Relaxed structures: PdN2

In PdN2, one Pd atom in 8 was replaced by Y, Rh or Lu. All runs used one cell of 24 atoms, in which the atoms and the lattice relaxed.

PdN2 (Pa-3), relaxed in r2SCAN (VASP):
{"group": "Pa-3", "cell": {"a": 5.028}, "sites": [["N", "8c", 0.0702, 0.5702, 0.9298], ["Pd", "4a", 0, 0, 0]]}

PdN2 (Pa-3), relaxed in SG4 (VASP):
{"group": "Pa-3", "cell": {"a": 4.845}, "sites": [["N", "8c", 0.0769, 0.5769, 0.9231], ["Pd", "4a", 0, 0, 0]]}

Y substituting for Pd in PdN2 (Pa-3), 1 in 8, relaxed in r2SCAN (VASP):
{"group": "R-3", "cell": {"a": 7.199, "c": 17.325}, "sites": [["N", "6c", 0, 0, 0.2137], ["N", "6c", 0, 0, 0.2846], ["N", "18f", 0.032, 0.5963, 0.7407], ["N", "18f", 0.0556, 0.5936, 0.2362], ["Pd", "3b", 0, 0, 0.5], ["Pd", "9d", 0, 0.5, 0.5], ["Pd", "9e", 0, 0.5, 0], ["Y", "3a", 0, 0, 0]]}

Y substituting for Pd in PdN2 (Pa-3), 1 in 8, relaxed in PBEsol (VASP):
{"group": "R-3", "cell": {"a": 7.085, "c": 17.118}, "sites": [["N", "6c", 0, 0, 0.2127], ["N", "6c", 0, 0, 0.2858], ["N", "18f", 0.0318, 0.5992, 0.741], ["N", "18f", 0.0569, 0.5967, 0.2359], ["Pd", "3b", 0, 0, 0.5], ["Pd", "9d", 0, 0.5, 0.5], ["Pd", "9e", 0, 0.5, 0], ["Y", "3a", 0, 0, 0]]}

Y substituting for Pd in PdN2 (Pa-3), 1 in 8, relaxed in SG4 (VASP):
{"group": "R-3", "cell": {"a": 7.078, "c": 17.091}, "sites": [["N", "6c", 0, 0, 0.2127], ["N", "6c", 0, 0, 0.2857], ["N", "18f", 0.0316, 0.599, 0.741], ["N", "18f", 0.057, 0.5966, 0.2359], ["Pd", "3b", 0, 0, 0.5], ["Pd", "9d", 0, 0.5, 0.5], ["Pd", "9e", 0, 0.5, 0], ["Y", "3a", 0, 0, 0]]}

Rh substituting for Pd in PdN2 (Pa-3), 1 in 8, relaxed in r2SCAN (VASP):
{"group": "R-3", "cell": {"a": 6.939, "c": 16.993}, "sites": [["N", "6c", 0, 0, 0.2127], ["N", "6c", 0, 0, 0.2874], ["N", "18f", 0.0498, 0.5992, 0.2376], ["N", "18f", 0.0554, 0.5998, 0.7361], ["Pd", "3b", 0, 0, 0.5], ["Pd", "9d", 0, 0.5, 0.5], ["Pd", "9e", 0, 0.5, 0], ["Rh", "3a", 0, 0, 0]]}

Rh substituting for Pd in PdN2 (Pa-3), 1 in 8, relaxed in PBEsol (VASP):
{"group": "R-3", "cell": {"a": 6.822, "c": 16.73}, "sites": [["N", "6c", 0, 0, 0.211], ["N", "6c", 0, 0, 0.2891], ["N", "18f", 0.0522, 0.6034, 0.237], ["N", "18f", 0.0568, 0.6041, 0.7358], ["Pd", "3b", 0, 0, 0.5], ["Pd", "9d", 0, 0.5, 0.5], ["Pd", "9e", 0, 0.5, 0], ["Rh", "3a", 0, 0, 0]]}

Rh substituting for Pd in PdN2 (Pa-3), 1 in 8, relaxed in SG4 (VASP):
{"group": "R-3", "cell": {"a": 6.813, "c": 16.705}, "sites": [["N", "6c", 0, 0, 0.211], ["N", "6c", 0, 0, 0.2891], ["N", "18f", 0.0522, 0.6033, 0.237], ["N", "18f", 0.0567, 0.604, 0.7359], ["Pd", "3b", 0, 0, 0.5], ["Pd", "9d", 0, 0.5, 0.5], ["Pd", "9e", 0, 0.5, 0], ["Rh", "3a", 0, 0, 0]]}

Lu substituting for Pd in PdN2 (Pa-3), 1 in 8, relaxed in r2SCAN (VASP):
{"group": "R-3", "cell": {"a": 7.153, "c": 17.297}, "sites": [["Lu", "3a", 0, 0, 0], ["N", "6c", 0, 0, 0.2138], ["N", "6c", 0, 0, 0.2851], ["N", "18f", 0.0365, 0.596, 0.7399], ["N", "18f", 0.055, 0.5955, 0.2363], ["Pd", "3b", 0, 0, 0.5], ["Pd", "9d", 0, 0.5, 0.5], ["Pd", "9e", 0, 0.5, 0]]}

Lu substituting for Pd in PdN2 (Pa-3), 1 in 8, relaxed in PBEsol (VASP):
{"group": "R-3", "cell": {"a": 7.04, "c": 17.071}, "sites": [["Lu", "3a", 0, 0, 0], ["N", "6c", 0, 0, 0.2126], ["N", "6c", 0, 0, 0.2863], ["N", "18f", 0.0361, 0.5993, 0.7401], ["N", "18f", 0.0565, 0.5986, 0.236], ["Pd", "3b", 0, 0, 0.5], ["Pd", "9d", 0, 0.5, 0.5], ["Pd", "9e", 0, 0.5, 0]]}

Lu substituting for Pd in PdN2 (Pa-3), 1 in 8, relaxed in SG4 (VASP):
{"group": "R-3", "cell": {"a": 7.035, "c": 17.059}, "sites": [["Lu", "3a", 0, 0, 0], ["N", "6c", 0, 0, 0.2127], ["N", "6c", 0, 0, 0.2862], ["N", "18f", 0.0357, 0.5991, 0.7402], ["N", "18f", 0.0566, 0.5984, 0.2359], ["Pd", "3b", 0, 0, 0.5], ["Pd", "9d", 0, 0.5, 0.5], ["Pd", "9e", 0, 0.5, 0]]}
